Relaxed structures from a DFT study of these cases:
- an O vacancy with added H near the interface of amorphous HfO2 on amorphous In3GaZn2O8
- an O vacancy near the interface of amorphous HfO2 on amorphous In3GaZn2O8

They can include metastable forms and reference structures, such as a clean host or a free molecule. Learned potentials proposed many of the starting structures, and made any amorphous part.

A periodic cell (Ga10HHf40In30O159Zn20, net moment 1 μB), relaxed in r2SCAN:
260
Lattice="11 0 0 0 11 0 0 0 26.6804" pbc="T T T"
O 4.328 5.723 0.318
In 1.726 9.255 0.285
O 5.074 10.981 0.504
Ga 0.828 4.075 0.746
O 3.477 8.248 0.72
O 10.492 5.377 0.886
In 9.617 1.821 0.957
Zn 5.057 1.855 1.073
O 0.414 7.758 1.118
O 6.981 5.284 1.426
Zn 6.901 7.383 1.428
O 7.42 9.639 1.475
O 8.852 7.326 1.565
In 9.622 9.369 1.807
O 0.554 2.607 1.898
O 0.707 10.184 1.925
O 1.928 5.025 2.007
In 4.849 9.493 1.973
In 1.841 0.946 2.067
In 3.66 6.478 2.111
Zn 7.227 0.381 2.317
In 8.87 5.253 2.321
O 3.552 2.154 2.398
Ga 0.737 6.448 2.415
O 9.238 0.386 2.48
O 6.39 2.232 2.524
Zn 5.927 4.091 2.481
O 9.112 3.185 2.746
O 5.383 7.589 2.758
O 3.132 10.398 2.963
Zn 3.013 3.773 3.328
O 2.128 7.317 3.303
O 4.584 4.997 3.477
O 5.794 10.669 3.557
O 10.513 5.869 3.661
Zn 4.294 0.878 3.79
In 1.567 9.223 3.772
O 10.282 9.055 3.901
Zn 7.749 2.401 3.96
In 10.96 3.415 3.967
O 0.702 1.283 4.217
O 7.883 5.605 4.222
In 9.973 0.106 4.521
In 5.765 6.556 4.665
In 9.244 7.351 4.689
O 8.024 0.66 4.945
O 1.846 3.834 4.86
O 7.278 8.059 4.914
In 6.652 9.917 5.348
O 3.528 1.381 5.435
O 7.04 3.065 5.66
O 9.773 3.645 5.652
Ga 8.069 4.63 5.837
O 3.866 6.866 5.751
O 1.886 9.156 5.838
In 1.556 1.383 6.181
In 2.606 5.228 6.233
O 6.298 5.451 6.351
O 4.752 9.7 6.378
O 10.738 0.094 6.515
O 9.89 7.975 6.564
Ga 3.411 8.415 6.612
Ga 4.246 0.427 6.839
Zn 5.477 3.559 6.843
In 7.638 1.423 6.945
Zn 0.316 9.209 6.964
O 7.484 10.35 7.229
O 5.57 1.548 7.411
O 8.787 5.347 7.43
O 0.982 5.556 7.444
O 3.794 4.156 7.512
In 10.526 4.008 7.679
O 2.716 0.406 7.84
O 0.84 2.333 7.939
Ga 9.125 7.088 7.935
O 9.059 2.315 8.113
Zn 6.449 6.013 8.147
O 2.987 8.09 8.439
In 10.341 0.593 8.553
O 6.352 4.035 8.798
O 7.528 7.565 8.762
O 0.529 9.751 8.874
Zn 1.371 6.667 8.98
In 7.038 9.687 9.114
O 10.376 7.015 9.294
Zn 5.405 1.291 9.393
Zn 2.107 2.056 9.378
In 2.636 9.973 9.423
In 4.347 4.43 9.548
O 4.895 10.377 9.633
O 7.261 1.138 9.748
O 9.085 10.014 9.745
In 8.006 3.315 9.793
O 10.013 4.244 9.821
O 5.32 6.383 9.757
O 3.994 2.426 9.905
O 2.667 5.623 10.172
Ga 10.526 8.773 10.265
O 10.447 1.219 10.518
In 3.709 7.396 10.561
O 1.315 7.899 10.726
O 2.3 0.501 10.762
Ga 9.766 5.896 10.809
In 6.976 7.045 11.032
O 6.592 9.079 11.142
O 1.65 3.003 11.186
O 7.972 5.233 11.222
In 8.568 0.538 11.251
O 9.137 7.644 11.347
In 10.613 3.044 11.635
Ga 5.104 10.108 11.585
O 3.499 9.114 11.661
Zn 0.743 0.364 11.839
O 8.502 2.656 11.812
In 3.554 1.936 11.938
O 4.043 4.067 12.089
In 2.051 4.853 12.066
O 10.831 9.659 12.066
O 10.873 5.241 12.186
O 5.426 0.881 12.29
O 5.328 6.761 12.5
In 1.417 8.335 12.78
Zn 8.065 4.192 12.951
O 8.043 10.633 13.02
In 9.164 8.756 13.118
O 10.839 1.476 13.174
Ga 5.001 5.103 13.215
O 2.263 6.464 13.45
O 2.691 1.013 13.618
O 5.254 9.816 13.693
O 6.354 3.981 13.783
O 1.245 3.887 13.943
O 10.726 7.547 13.928
Zn 5.838 7.962 13.971
Hf 6.437 0.35 14.139
O 7.712 7.692 14.074
O 9.264 4.609 14.407
Hf 0.097 5.628 14.379
Zn 3.423 10.357 14.368
Zn 9.831 0.708 14.74
Hf 1.224 2.029 14.684
O 2.281 8.777 14.697
O 4.362 5.331 14.977
H 5.143 1.911 15.088
O 8.115 0.391 15.388
Hf 3.115 6.971 15.379
O 0.516 10.932 15.387
Zn 8.383 6.775 15.567
O 10.472 2.413 15.7
O 4.885 7.997 15.678
Hf 5.876 4.018 15.778
O 1.542 5.823 15.959
O 5.849 10.899 16.142
O 2.499 2.386 16.241
O 7.481 2.803 16.28
O 10.05 5.976 16.253
O 3.126 10.739 16.309
Hf 9.293 3.877 16.396
O 6.954 5.539 16.353
Hf 1.377 9.742 16.687
Hf 4.323 1.214 16.926
O 7.647 7.98 17.04
Hf 5.804 8.979 17.179
Hf 7.787 0.937 17.302
O 4.743 3.336 17.265
O 2.499 7.847 17.31
O 10.799 8.316 17.38
O 0.1 4.118 17.616
Hf 0.645 6.452 17.699
O 9.488 10.719 17.655
Hf 1.961 3.334 17.907
O 8.599 4.674 18.165
O 5.959 1.298 18.348
O 9.204 2.104 18.252
Hf 7.096 6.077 18.345
Hf 9.042 8.847 18.331
O 5.324 7.463 18.421
O 4.492 9.968 18.495
O 7.223 10.066 18.491
O 1.292 10.696 18.48
O 3.361 1.934 18.694
O 2.184 5.162 18.75
O 0.88 2.149 19.131
Hf 10.473 0.586 19.242
O 5.929 4.869 19.259
Hf 5.25 3.04 19.447
Hf 10.005 3.699 19.439
Hf 3.597 8.185 19.376
O 10.665 5.885 19.506
O 8.353 7.228 19.493
O 1.474 7.726 19.737
O 10.007 9.519 19.995
Hf 5.905 10.731 20.036
Hf 2.493 0.7 20.104
O 6.823 2.508 20.515
O 3.623 6.612 20.648
O 4.516 1.054 20.731
O 9.806 1.962 20.708
O 8.656 4.546 20.69
Hf 1.517 5.785 20.654
O 2.711 9.726 20.723
O 5.076 9.067 20.891
O 0.631 0.203 21.014
O 0.443 4.015 21.048
O 4.28 3.717 21.127
Hf 9.291 6.363 21.154
Hf 0.697 9.091 21.197
O 7.343 10.677 21.375
O 2.287 1.954 21.72
O 0.099 6.995 21.885
Hf 7.505 3.515 22.03
Hf 0.296 2.16 22.102
O 8.032 7.625 22.096
Hf 4.391 5.514 22.215
O 6.402 5.22 22.379
O 2.257 5.65 22.533
Hf 3.909 9.143 22.595
Hf 4.149 2.166 22.652
Hf 8.209 9.543 22.667
O 1.966 8.577 22.814
O 10.225 9.406 22.792
O 4.181 0.045 23.109
O 8.844 5.346 23.064
O 6.194 2.372 23.246
O 8.923 2.609 23.277
O 4.812 7.376 23.262
O 4.034 4.065 23.612
O 0.597 0.681 23.73
O 0.451 3.262 23.819
Hf 7.252 6.598 23.81
Hf 1.351 6.883 23.836
O 8.622 10.926 24.245
O 7.269 8.66 24.258
O 3.222 1.854 24.56
Hf 9.734 4.205 24.552
Hf 7.526 1.7 24.681
Hf 10.508 10.246 24.703
O 3.76 9.197 24.845
O 6.132 0.191 24.912
O 10.929 5.913 24.89
O 5.754 5.79 24.997
O 2.804 6.304 25.039
O 0.591 8.503 25.241
Hf 4.122 0.121 25.262
Hf 1.178 1.883 25.286
O 8.034 3.517 25.472
O 8.409 6.265 25.474
Hf 3.857 4.296 25.589
Hf 4.484 7.377 25.601
Hf 7.273 9.893 26.086
O 10.845 0.55 26.211
O 10.59 3.104 26.185
O 9.284 9.144 26.209
O 5.291 3.123 26.334
O 2.158 3.518 26.276
Zn 6.744 4.67 26.307
Hf 10.03 7.112 26.352
O 2.385 0.307 26.497
O 6.053 8.27 26.546
O 7.928 0.96 26.629

A periodic cell (Ga10HHf40In30O159Zn20, charge +1), relaxed in r2SCAN:
260
Lattice="11 0 0 0 11 0 0 0 26.6804" pbc="T T T"
O 4.355 5.772 0.324
In 1.729 9.269 0.256
O 5.081 0.024 0.513
Ga 0.848 4.095 0.742
O 3.482 8.288 0.726
In 9.639 1.837 0.944
O 10.515 5.405 0.897
Zn 5.072 1.883 1.093
O 0.416 7.798 1.126
O 7.014 5.315 1.423
Zn 6.911 7.401 1.417
O 7.415 9.678 1.488
O 8.86 7.357 1.593
In 9.618 9.402 1.784
O 0.61 2.617 1.918
O 0.704 10.229 1.898
In 1.908 0.959 1.967
O 1.952 5.075 1.968
In 4.866 9.529 1.962
In 3.655 6.533 2.1
Zn 7.217 0.419 2.32
In 8.895 5.262 2.324
Zn 5.92 4.13 2.431
Ga 0.737 6.466 2.406
O 9.241 0.415 2.472
O 3.589 2.155 2.458
O 6.448 2.288 2.486
O 9.166 3.199 2.744
O 5.386 7.628 2.754
O 3.126 10.419 2.952
Zn 3.031 3.82 3.271
O 2.114 7.351 3.312
O 4.603 5.04 3.453
O 5.761 10.716 3.568
O 10.509 5.923 3.653
In 1.525 9.261 3.698
Zn 4.21 0.854 3.899
Zn 7.76 2.467 3.934
O 10.264 9.088 3.892
In 0.016 3.358 3.971
O 7.894 5.614 4.232
O 0.698 1.253 4.294
In 9.937 0.127 4.498
In 5.755 6.592 4.638
In 9.223 7.371 4.626
O 1.853 3.985 4.757
O 7.982 0.678 4.891
O 7.277 8.098 4.872
In 6.61 9.929 5.336
O 3.51 1.28 5.594
O 7.01 3.103 5.639
O 9.773 3.648 5.603
O 3.817 6.95 5.687
Ga 8.06 4.644 5.847
O 1.811 9.385 5.781
In 1.536 0.956 6.249
In 2.588 5.295 6.186
O 6.315 5.538 6.333
O 4.755 9.689 6.42
O 9.9 7.795 6.545
Ga 3.315 8.501 6.54
O 10.573 10.99 6.528
In 7.617 1.416 6.853
Zn 5.453 3.583 6.851
Ga 4.298 0.392 7.041
Zn 0.219 9.133 6.961
O 7.467 10.349 7.229
O 5.611 1.583 7.475
O 3.783 4.251 7.478
O 8.789 5.146 7.533
O 0.993 5.49 7.473
In 10.634 3.887 7.576
O 0.818 2.143 7.919
Ga 9.151 6.914 7.933
O 2.728 0.22 7.971
O 9.052 2.281 8.009
Zn 6.229 6.101 8.129
O 2.758 8.088 8.257
In 10.214 0.568 8.597
O 6.245 4.134 8.711
O 7.554 7.439 8.734
O 0.343 9.748 8.864
Zn 1.443 6.686 8.985
In 6.978 9.489 9.059
Zn 2.18 1.879 9.284
O 10.387 6.962 9.306
Zn 5.576 1.392 9.513
In 8.043 3.573 9.486
In 4.243 4.438 9.548
In 2.472 9.73 9.566
O 5.129 10.484 9.573
O 3.999 2.404 9.842
O 10.074 4.189 9.796
O 8.914 10.06 9.814
O 5.281 6.365 9.852
O 7.339 1.727 10.089
O 2.641 5.695 10.261
Ga 10.41 8.767 10.276
O 10.239 1.273 10.584
O 2.194 0.439 10.733
O 1.243 8.059 10.7
Ga 9.815 5.849 10.815
O 1.744 3.016 11.082
In 7.015 6.875 11.085
In 3.833 7.19 11.142
O 6.474 8.864 11.07
O 8.047 4.994 11.263
O 9.103 7.548 11.345
In 8.409 0.555 11.368
In 10.752 3.064 11.52
O 3.516 9.165 11.505
Ga 5.156 10.099 11.532
Zn 0.653 0.346 11.825
In 3.542 1.899 11.881
O 4.08 4.065 12.077
O 10.725 9.667 12.095
O 5.414 0.876 12.156
In 2.085 4.8 12.152
O 10.891 5.173 12.172
O 5.417 6.715 12.579
In 1.368 8.356 12.778
Zn 7.975 3.882 13.011
O 7.894 10.315 12.956
O 10.909 1.628 13.087
O 7.992 1.913 13.069
O 2.666 6.635 13.155
In 9.165 8.656 13.166
Ga 4.933 5.091 13.31
O 2.696 1.022 13.582
O 5.265 9.888 13.617
O 10.774 7.415 13.837
O 6.285 4.024 13.868
Hf 6.597 0.448 14.042
O 1.281 3.922 13.957
O 7.717 7.523 14.023
Zn 5.92 8.092 13.959
Zn 3.49 10.389 14.347
Zn 9.454 1.386 14.381
O 9.164 4.564 14.409
Hf 10.984 5.495 14.397
Hf 1.233 1.92 14.747
O 2.259 8.819 14.651
O 4.304 5.344 15.057
H 5.077 2.005 15.18
O 0.614 0.054 15.412
O 8.216 0.329 15.36
Hf 3.145 7.058 15.369
O 10.459 2.534 15.63
Zn 8.318 6.722 15.596
O 4.919 8.056 15.643
Hf 5.827 4.012 15.842
O 1.498 5.95 15.827
O 5.925 10.953 16.116
O 2.508 2.396 16.247
O 7.449 2.775 16.272
O 10.003 5.94 16.258
O 3.197 10.722 16.295
O 6.947 5.505 16.426
Hf 9.231 3.885 16.472
Hf 1.393 9.8 16.671
Hf 4.365 1.212 16.929
O 7.664 8.001 17.02
Hf 7.823 0.899 17.246
Hf 5.834 9.028 17.161
O 2.547 7.864 17.282
O 10.83 8.318 17.345
O 4.689 3.391 17.354
O 0.15 4.144 17.601
Hf 0.671 6.449 17.653
O 9.527 10.722 17.666
Hf 2.027 3.349 17.919
O 9.254 2.14 18.185
O 8.604 4.692 18.231
O 5.992 1.315 18.347
Hf 9.081 8.848 18.312
Hf 7.073 6.107 18.392
O 5.35 7.487 18.402
O 4.528 9.992 18.49
O 7.254 10.076 18.475
O 1.326 10.716 18.479
O 3.381 1.915 18.702
O 2.21 5.216 18.711
O 0.911 2.175 19.128
Hf 10.506 0.609 19.225
O 5.953 4.885 19.337
Hf 10.053 3.719 19.436
Hf 3.627 8.209 19.367
Hf 5.269 3.04 19.467
O 10.694 5.914 19.495
O 8.367 7.251 19.497
O 1.511 7.758 19.729
O 10.043 9.518 19.982
Hf 5.943 10.76 20.026
Hf 2.519 0.712 20.114
O 6.855 2.512 20.524
Hf 1.547 5.819 20.632
O 3.654 6.633 20.639
O 4.551 1.079 20.74
O 9.833 1.984 20.686
O 8.727 4.553 20.733
O 2.74 9.744 20.727
O 5.104 9.092 20.886
O 0.648 0.223 21.008
O 0.496 4.033 21.034
O 4.289 3.728 21.139
Hf 9.319 6.39 21.146
Hf 0.72 9.11 21.187
O 7.38 10.696 21.364
O 2.311 1.963 21.731
O 0.126 7.016 21.877
Hf 7.523 3.536 22.024
Hf 0.32 2.182 22.084
O 8.048 7.643 22.096
Hf 4.413 5.531 22.209
O 6.425 5.242 22.386
O 2.283 5.677 22.523
Hf 3.931 9.165 22.584
Hf 4.172 2.187 22.658
Hf 8.226 9.559 22.662
O 1.987 8.598 22.816
O 10.241 9.425 22.789
O 4.212 0.062 23.113
O 8.869 5.387 23.087
O 6.215 2.394 23.26
O 8.943 2.634 23.275
O 4.825 7.401 23.267
O 4.056 4.089 23.624
O 0.616 0.701 23.721
O 0.467 3.283 23.817
Hf 7.273 6.621 23.809
Hf 1.371 6.901 23.822
O 8.639 10.945 24.243
O 7.287 8.682 24.265
Hf 9.752 4.23 24.547
O 3.236 1.865 24.562
Hf 7.554 1.722 24.676
Hf 10.525 10.274 24.687
O 6.152 0.216 24.92
O 10.949 5.938 24.897
O 3.76 9.224 24.855
O 5.773 5.819 25
O 2.819 6.329 25.046
O 0.598 8.525 25.236
Hf 4.146 0.143 25.259
Hf 1.196 1.916 25.265
O 8.064 3.532 25.483
O 8.418 6.294 25.497
Hf 3.876 4.339 25.597
Hf 4.502 7.407 25.59
Hf 7.292 9.918 26.084
O 10.869 0.582 26.201
O 10.619 3.134 26.2
O 9.3 9.172 26.221
O 2.188 3.527 26.287
Zn 6.776 4.702 26.297
O 5.299 3.177 26.379
Hf 10.045 7.132 26.351
O 2.406 0.332 26.512
O 7.954 0.977 26.627
O 6.056 8.311 26.56

A periodic cell (Ga10HHf40In30O159Zn20, charge +1), relaxed in r2SCAN:
260
Lattice="11 0 0 0 11 0 0 0 26.6804" pbc="T T T"
O 7.91 0.97 0
O 4.319 5.739 0.33
In 1.716 9.264 0.277
O 5.058 0.013 0.531
O 3.46 8.26 0.738
Ga 0.834 4.089 0.752
O 10.505 5.399 0.915
In 9.623 1.837 0.963
Zn 5.045 1.889 1.07
O 0.396 7.79 1.139
O 6.972 5.308 1.439
Zn 6.899 7.406 1.436
O 7.423 9.639 1.481
O 8.849 7.338 1.603
In 9.614 9.388 1.812
O 0.557 2.625 1.919
O 0.7 10.208 1.93
In 1.854 0.959 2.027
O 1.923 5.034 2.027
In 4.843 9.502 1.967
In 3.646 6.494 2.117
Zn 7.212 0.423 2.23
In 8.861 5.261 2.326
O 3.542 2.178 2.393
Ga 0.72 6.457 2.413
O 9.226 0.405 2.493
O 6.371 2.26 2.544
Zn 5.909 4.113 2.471
O 9.101 3.195 2.755
O 5.37 7.604 2.772
O 3.128 10.419 2.964
Zn 3.003 3.785 3.333
O 2.109 7.326 3.311
O 4.573 5.01 3.487
O 5.805 10.699 3.526
O 10.504 5.882 3.674
In 1.553 9.239 3.736
Zn 4.302 0.899 3.768
O 10.273 9.079 3.913
Zn 7.731 2.397 3.975
In 10.954 3.429 3.955
O 0.683 1.299 4.223
O 7.876 5.614 4.23
In 9.958 0.13 4.524
In 5.767 6.565 4.657
In 9.238 7.36 4.678
O 1.837 3.839 4.871
O 7.279 8.074 4.896
O 8.02 0.678 4.974
In 6.653 9.937 5.305
O 3.537 1.432 5.406
O 9.761 3.643 5.63
O 7.032 3.065 5.686
O 3.855 6.88 5.729
Ga 8.05 4.631 5.837
O 1.861 9.18 5.799
In 1.559 1.417 6.154
In 2.611 5.241 6.231
O 4.731 9.736 6.299
O 6.284 5.473 6.352
O 10.739 0.093 6.508
Ga 3.4 8.451 6.54
O 9.876 7.967 6.562
Ga 4.251 0.46 6.8
Zn 5.464 3.564 6.847
Zn 0.306 9.2 6.948
In 7.608 1.406 6.996
O 7.452 10.324 7.202
O 5.546 1.565 7.429
O 8.78 5.343 7.419
O 0.948 5.562 7.389
O 3.801 4.2 7.524
In 10.511 4.001 7.646
O 2.707 0.441 7.779
O 0.845 2.349 7.918
Ga 9.092 7.087 7.928
O 9.075 2.321 8.096
Zn 6.412 6.028 8.156
O 2.977 8.143 8.359
In 10.356 0.583 8.534
O 6.35 4.061 8.785
O 7.498 7.555 8.758
O 0.547 9.733 8.859
Zn 1.258 6.572 8.982
In 7.016 9.675 9.094
O 10.314 7.009 9.31
Zn 5.39 1.256 9.446
Zn 2.112 2.085 9.361
In 2.649 10.041 9.352
O 7.274 1.085 9.617
In 4.371 4.434 9.58
O 4.869 10.331 9.586
O 9.097 9.973 9.707
In 8.008 3.347 9.752
O 10.013 4.265 9.796
O 5.305 6.396 9.821
O 3.994 2.443 9.892
O 2.642 5.593 10.093
In 3.614 7.45 10.339
Ga 10.536 8.759 10.255
O 10.46 1.173 10.496
O 2.318 0.514 10.735
O 1.31 7.812 10.686
Ga 9.706 5.88 10.851
In 6.986 7.056 11.074
O 6.606 9.113 11.133
In 8.533 0.508 11.177
O 1.652 3 11.155
O 7.936 5.188 11.264
O 9.128 7.638 11.401
In 10.596 3.014 11.571
O 3.509 9.055 11.628
Ga 5.097 10.109 11.608
O 8.498 2.619 11.699
Zn 0.779 0.373 11.843
In 3.581 1.975 11.936
In 1.997 4.857 11.987
O 10.927 9.629 12.047
O 5.434 0.923 12.085
O 4.099 4.152 12.092
O 10.855 5.193 12.175
O 5.672 6.802 12.715
In 1.567 8.297 12.721
Zn 7.877 3.934 12.986
O 8.09 10.766 13.018
O 10.866 1.519 13.14
In 9.291 8.819 13.141
Ga 4.505 5.534 13.206
O 2.781 6.482 13.249
O 2.666 1.052 13.585
O 5.258 10.03 13.662
O 10.886 7.436 13.805
O 1.287 3.955 13.914
O 6.513 2.859 13.961
Zn 5.978 8.241 13.99
Hf 6.499 0.685 14.106
O 7.847 8.008 14.259
O 9.074 4.636 14.371
Hf 10.965 5.535 14.368
Zn 3.455 10.424 14.384
Zn 9.819 0.785 14.677
Hf 1.228 2.081 14.683
O 2.311 8.759 14.667
O 4.442 5.286 15.027
H 4.84 1.826 15.209
O 8.129 0.503 15.376
O 0.499 10.993 15.387
Zn 8.289 6.72 15.525
Hf 3.157 7.059 15.466
O 10.448 2.544 15.606
O 4.93 8.056 15.648
Hf 5.839 3.833 15.68
O 1.5 5.909 15.836
O 9.989 5.941 16.229
O 5.916 10.962 16.182
O 2.445 2.388 16.276
O 7 5.375 16.279
O 3.105 10.714 16.307
Hf 9.185 3.883 16.434
O 7.443 2.77 16.484
Hf 1.333 9.775 16.691
Hf 4.329 1.151 16.993
O 7.615 7.912 17.07
Hf 5.825 9.009 17.189
Hf 7.777 0.905 17.323
O 4.803 3.27 17.255
O 2.508 7.866 17.299
O 10.792 8.289 17.361
O 0.08 4.129 17.614
Hf 0.611 6.405 17.641
O 9.484 10.682 17.664
Hf 1.938 3.322 17.939
O 8.589 4.676 18.223
O 9.249 2.083 18.257
Hf 7.065 6.053 18.283
Hf 9.033 8.806 18.339
O 5.968 1.262 18.433
O 5.284 7.473 18.386
O 4.484 10.004 18.488
O 7.226 10.019 18.523
O 1.281 10.698 18.481
O 3.362 1.972 18.738
O 2.161 5.195 18.699
O 0.87 2.136 19.153
O 5.894 4.887 19.247
Hf 10.459 0.572 19.254
Hf 3.601 8.201 19.389
Hf 5.266 3.044 19.453
Hf 10.005 3.689 19.454
O 10.658 5.91 19.499
O 8.304 7.192 19.491
O 1.489 7.756 19.754
O 9.999 9.485 20.003
Hf 2.49 0.714 20.128
Hf 5.904 10.735 20.058
O 6.828 2.539 20.546
Hf 1.51 5.811 20.633
O 3.619 6.601 20.629
O 9.8 1.96 20.728
O 8.693 4.534 20.741
O 2.709 9.745 20.746
O 4.512 1.05 20.765
O 5.059 9.058 20.891
O 0.621 0.204 21.023
O 0.468 4.015 21.03
O 4.284 3.716 21.137
Hf 9.275 6.377 21.138
Hf 0.694 9.094 21.206
O 7.34 10.693 21.398
O 2.285 1.954 21.743
O 0.086 7.003 21.884
Hf 0.295 2.17 22.104
Hf 7.5 3.537 22.06
O 8.028 7.64 22.11
Hf 4.38 5.519 22.204
O 6.393 5.242 22.388
O 2.249 5.666 22.522
Hf 3.897 9.156 22.605
Hf 4.153 2.174 22.661
Hf 8.204 9.554 22.685
O 1.957 8.584 22.83
O 10.215 9.422 22.811
O 4.188 0.05 23.134
O 8.827 5.36 23.096
O 6.19 2.388 23.285
O 8.911 2.619 23.313
O 4.791 7.39 23.273
O 4.023 4.079 23.616
O 0.594 0.693 23.742
O 0.443 3.276 23.827
Hf 7.246 6.61 23.817
Hf 1.341 6.883 23.83
O 7.26 8.668 24.277
O 8.608 10.934 24.283
O 3.22 1.864 24.577
Hf 9.728 4.215 24.564
Hf 7.516 1.72 24.712
Hf 10.505 10.262 24.71
O 6.127 0.202 24.942
O 10.92 5.926 24.906
O 3.734 9.211 24.87
O 5.746 5.806 25.007
O 2.793 6.31 25.046
Hf 4.119 0.133 25.276
Hf 1.176 1.903 25.286
O 0.581 8.514 25.252
O 8.048 3.523 25.521
O 8.393 6.288 25.507
Hf 3.858 4.312 25.59
Hf 4.469 7.388 25.601
Hf 7.274 9.891 26.087
O 10.84 0.573 26.224
O 10.6 3.127 26.205
O 9.285 9.155 26.23
O 5.302 3.148 26.34
O 2.167 3.525 26.294
Zn 6.751 4.703 26.311
Hf 10.026 7.125 26.36
O 2.377 0.322 26.519
O 6.027 8.295 26.569
